Relaxed surfaces of Pt6Cu5LiO12 (P2/m)

Miller indices refer to the conventional cell with roughly a = 5.9 Å, b = 5.3 Å, c = 9.5 Å, beta = 108.2°. A slab's termination, or an adsorbate's site, needn't be the most stable one. Unless it was free, the lattice is the bulk crystal's, which may come from another functional.

A (21-1) slab (20 Cu, 4 Li, 48 O and 24 Pt atoms, net moment 3.3 μB), relaxed in r2SCAN:
96
Lattice="10.9156 0 0 4.2583 10.0304 0 0 0 23.3408" pbc="T T F"
O 6.875 3.265 7.182
O 9.462 4.869 7.24
O 6.129 9.966 7.157
O 4.49 1.521 7.346
O 11.962 6.527 7.322
O 3.605 8.207 7.273
Pt 2.578 1.704 7.845
Pt 7.901 1.751 7.824
Cu 10.262 3.329 7.768
Pt 7.577 5.008 7.839
Cu 10.143 6.626 7.836
Cu 4.746 6.887 7.824
Pt 7.129 8.422 7.8
Pt 15.157 10.016 7.831
Cu 5.064 3.296 7.899
Pt 12.571 8.289 7.852
Cu 5.415 0.046 7.975
Li 13.001 5.093 7.995
O 11.475 1.888 8.318
O 5.596 5.207 8.334
O 10.623 8.469 8.323
O 8.972 0.109 8.468
O 3.209 3.495 8.488
O 8.251 6.823 8.456
O 10.302 3.743 9.741
O 7.753 1.961 9.825
O 4.348 7.045 9.766
O 6.995 8.702 9.779
O 5.161 0.308 9.864
O 12.893 5.363 9.866
Pt 11.32 2.147 10.336
Pt 5.445 5.494 10.344
Cu 7.904 7.08 10.344
Li 10.53 8.774 10.349
Cu 3.325 0.523 10.361
Cu 8.901 0.489 10.39
Pt 5.787 2.103 10.415
Cu 2.947 3.809 10.379
Pt 8.396 3.808 10.403
Pt 10.999 5.52 10.438
Pt 5.064 8.819 10.404
Cu 13.433 7.13 10.459
O 1.483 0.59 11.041
O 3.9 2.277 10.988
O 9.028 5.633 11.007
O 14.057 8.939 11.025
O 6.487 3.918 11.06
O 11.617 7.288 11.101
O 2.663 4.135 12.24
O 8.539 0.803 12.3
O 11.138 2.484 12.315
O 5.252 5.791 12.334
O 7.793 7.505 12.281
O 10.38 9.147 12.353
Pt 9.216 2.604 12.937
Cu 11.762 4.294 12.882
Pt 3.281 5.904 12.902
Pt 5.884 7.615 12.938
Pt 8.493 9.32 12.926
Cu 1.12 0.904 12.95
Cu 6.697 0.87 12.98
Li 3.75 2.65 12.992
Cu 6.376 4.343 12.997
Pt 8.835 5.929 12.997
Cu 11.333 7.614 12.962
Pt 13.875 9.277 13.004
O 4.861 1.085 13.477
O 12.302 6.06 13.475
O 6.527 9.462 13.516
O 7.285 2.722 13.562
O 9.932 4.378 13.575
O 3.978 7.68 13.599
O 1.05 1.284 14.873
O 6.029 4.6 14.885
O 11.071 7.928 14.853
O 3.657 2.954 15.018
O 8.684 6.216 15.006
O 13.721 9.536 15.023
Li 12.194 6.33 15.346
Cu 4.607 1.347 15.366
Cu 9.216 8.127 15.441
Pt 10.039 1.408 15.509
Pt 7.151 3.001 15.541
Pt 1.709 3.134 15.489
Cu 9.534 4.536 15.517
Cu 4.137 4.797 15.505
Pt 6.703 6.415 15.502
Pt 6.379 9.672 15.517
Pt 11.702 9.719 15.496
Cu 4.018 8.095 15.573
O 2.318 4.897 16.019
O 9.79 9.902 15.995
O 10.675 3.216 16.068
O 4.818 6.555 16.101
O 8.151 1.458 16.184
O 7.405 8.158 16.159

A (21-1) slab with H2O added as an adsorbate (20 Cu, 2 H, 4 Li, 49 O and 24 Pt atoms, net moment 3.5 μB), relaxed in r2SCAN with the first 48 atoms held:
99
Lattice="4.2583 10.0304 0 -10.9156 0 0 0 0 23.3408" pbc="T T F"
O -4.041 3.265 5.932
O -4.786 9.966 5.907
O -1.454 4.869 5.99
O -7.31 8.207 6.023
O -6.425 1.521 6.096
O 1.046 6.527 6.072
Cu -0.654 3.329 6.518
Pt -3.787 8.422 6.55
Pt -8.338 1.704 6.595
Pt -3.015 1.751 6.574
Cu -5.851 3.296 6.649
Pt -3.338 5.008 6.589
Cu -0.773 6.626 6.586
Cu -6.169 6.887 6.574
Pt 1.655 8.289 6.602
Pt 4.241 10.016 6.581
Cu -5.501 0.046 6.725
Li 2.086 5.093 6.745
O 0.559 1.888 7.068
O -5.319 5.207 7.084
O -0.293 8.469 7.073
O -1.944 0.109 7.218
O -7.707 3.495 7.238
O -2.664 6.823 7.206
O -0.614 3.743 8.491
O -6.568 7.045 8.516
O -3.92 8.702 8.529
O -5.755 0.308 8.614
O -3.163 1.961 8.575
O 1.978 5.363 8.616
Cu -7.591 0.523 9.111
Cu -2.014 0.489 9.14
Pt 0.405 2.147 9.086
Cu -7.969 3.809 9.129
Pt -5.471 5.494 9.094
Cu -3.012 7.08 9.094
Li -0.385 8.774 9.099
Pt -5.129 2.103 9.165
Pt -2.52 3.808 9.153
Pt 0.083 5.52 9.188
Cu 2.518 7.13 9.209
Pt -5.851 8.819 9.154
O -7.015 2.277 9.738
O -9.432 0.59 9.791
O -4.428 3.918 9.81
O -1.887 5.633 9.757
O 3.142 8.939 9.775
O 0.701 7.288 9.851
O -2.377 0.807 11.049
O -8.254 4.138 10.989
O -3.126 7.507 11.03
O 0.225 2.48 11.066
O -5.669 5.79 11.082
O -0.53 9.151 11.097
Cu 0.844 4.295 11.626
Cu -9.785 0.894 11.705
Cu -4.22 0.877 11.724
Pt -1.699 2.608 11.685
Li -7.17 2.653 11.739
Cu -4.543 4.347 11.746
Pt -7.638 5.906 11.652
Pt -2.081 5.931 11.743
Pt -5.033 7.616 11.69
Cu 0.42 7.622 11.709
Pt -2.423 9.319 11.675
Pt 2.958 9.282 11.753
O -6.056 1.088 12.218
O 1.382 6.065 12.221
O -3.631 2.728 12.31
O -0.982 4.381 12.322
O -6.94 7.684 12.349
O -4.389 9.449 12.315
O -9.875 1.31 13.621
O -4.886 4.613 13.632
O 0.163 7.942 13.597
O -2.233 6.224 13.748
O -7.261 2.975 13.775
O 2.803 9.549 13.773
Cu -6.289 1.377 14.102
Li 1.283 6.326 14.092
Pt -4.211 6.43 14.24
Cu -1.694 8.146 14.161
Pt -0.883 1.425 14.265
Pt -3.769 3.014 14.292
Pt -9.209 3.162 14.25
Cu -1.385 4.549 14.267
Cu -6.78 4.816 14.261
Cu -6.922 8.088 14.31
Pt -4.549 9.728 14.288
Pt 0.788 9.733 14.251
O -0.244 3.234 14.829
O -8.586 4.925 14.808
O -1.126 9.924 14.75
O -2.77 1.472 14.942
O -6.095 6.569 14.852
O -3.481 8.175 14.905
O -4.66 9.993 16.355
H -8.564 0.83 16.597
H -4 9.315 16.601

A (21-1) slab with NH3 added as an adsorbate (20 Cu, 3 H, 4 Li, 1 N, 48 O and 24 Pt atoms, net moment 3.4 μB), relaxed in r2SCAN with the first 48 atoms held:
100
Lattice="4.2583 10.0304 0 -10.9156 0 0 0 0 23.3408" pbc="T T F"
O -4.041 3.265 5.932
O -4.786 9.966 5.907
O -1.454 4.869 5.99
O -7.31 8.207 6.023
O -6.425 1.521 6.096
O 1.046 6.527 6.072
Cu -0.654 3.329 6.518
Pt -3.787 8.422 6.55
Pt -8.338 1.704 6.595
Pt -3.015 1.751 6.574
Cu -5.851 3.296 6.649
Pt -3.338 5.008 6.589
Cu -0.773 6.626 6.586
Cu -6.169 6.887 6.574
Pt 1.655 8.289 6.602
Pt 4.241 10.016 6.581
Cu -5.501 0.046 6.725
Li 2.086 5.093 6.745
O 0.559 1.888 7.068
O -5.319 5.207 7.084
O -0.293 8.469 7.073
O -1.944 0.109 7.218
O -7.707 3.495 7.238
O -2.664 6.823 7.206
O -0.614 3.743 8.491
O -6.568 7.045 8.516
O -3.92 8.702 8.529
O -5.755 0.308 8.614
O -3.163 1.961 8.575
O 1.978 5.363 8.616
Cu -7.591 0.523 9.111
Cu -2.014 0.489 9.14
Pt 0.405 2.147 9.086
Cu -7.969 3.809 9.129
Pt -5.471 5.494 9.094
Cu -3.012 7.08 9.094
Li -0.385 8.774 9.099
Pt -5.129 2.103 9.165
Pt -2.52 3.808 9.153
Pt 0.083 5.52 9.188
Cu 2.518 7.13 9.209
Pt -5.851 8.819 9.154
O -7.015 2.277 9.738
O -9.432 0.59 9.791
O -4.428 3.918 9.81
O -1.887 5.633 9.757
O 3.142 8.939 9.775
O 0.701 7.288 9.851
O -2.378 0.809 11.048
O -8.255 4.138 10.988
O -3.125 7.508 11.029
O 0.227 2.476 11.069
O -5.672 5.789 11.081
O -0.529 9.154 11.095
Cu 0.843 4.295 11.624
Pt -7.639 5.908 11.649
Cu -9.777 0.888 11.713
Cu -4.221 0.879 11.723
Pt -1.699 2.609 11.684
Li -7.172 2.654 11.739
Cu -4.547 4.348 11.746
Pt -2.08 5.932 11.742
Pt -5.032 7.617 11.687
Cu 0.42 7.625 11.707
Pt -2.424 9.32 11.673
Pt 2.959 9.285 11.752
O -6.058 1.09 12.218
O 1.38 6.068 12.218
O -3.631 2.731 12.31
O -0.982 4.381 12.322
O -6.94 7.685 12.342
O -4.386 9.44 12.319
O -9.874 1.319 13.632
O -4.888 4.617 13.633
O 0.161 7.947 13.594
O -2.234 6.227 13.745
O -7.265 2.983 13.776
O 2.803 9.554 13.772
Cu -6.293 1.382 14.1
Li 1.284 6.333 14.087
Pt -4.212 6.44 14.233
Cu -1.701 8.154 14.152
Pt 0.786 9.737 14.25
Pt -0.884 1.429 14.272
Pt -3.771 3.018 14.292
Pt -9.213 3.177 14.252
Cu -1.393 4.552 14.267
Cu -6.781 4.824 14.261
Cu -6.923 8.094 14.304
Pt -4.553 9.744 14.322
O -1.127 9.93 14.748
O -0.249 3.241 14.838
O -8.585 4.939 14.814
O -2.772 1.476 14.946
O -6.095 6.579 14.852
O -3.48 8.177 14.896
N -8.943 0.133 16.315
H -8.791 1.126 16.484
H -5.589 9.913 16.704
H -3.964 9.614 16.781
